Relaxed crystal structures

Sr2HgMoO6 (P21/c), relaxed in r2SCAN:
{"group": "P2_1/n", "cell": {"a": 5.888, "b": 6.251, "c": 7.725, "beta": 89.13}, "sites": [["Sr", "4e", 0.5099, 0.5637, 0.2509], ["Hg", "2c", 0, 0.5, 0], ["Mo", "2b", 0.5, 0, 0], ["O", "4e", 0.2292, 0.1538, 0.9567], ["O", "4e", 0.3519, 0.7402, 0.9424], ["O", "4e", 0.3981, 0.9549, 0.243]]}

Sr2CdUO6 (P21/c), relaxed in r2SCAN:
{"group": "P2_1/n", "cell": {"a": 5.902, "b": 6.06, "c": 8.392, "beta": 89.53}, "sites": [["Sr", "4e", 0.5131, 0.5494, 0.2524], ["Cd", "2c", 0, 0.5, 0], ["U", "2b", 0.5, 0, 0], ["O", "4e", 0.215, 0.19, 0.9527], ["O", "4e", 0.3124, 0.7191, 0.9423], ["O", "4e", 0.3996, 0.9608, 0.2367]]}
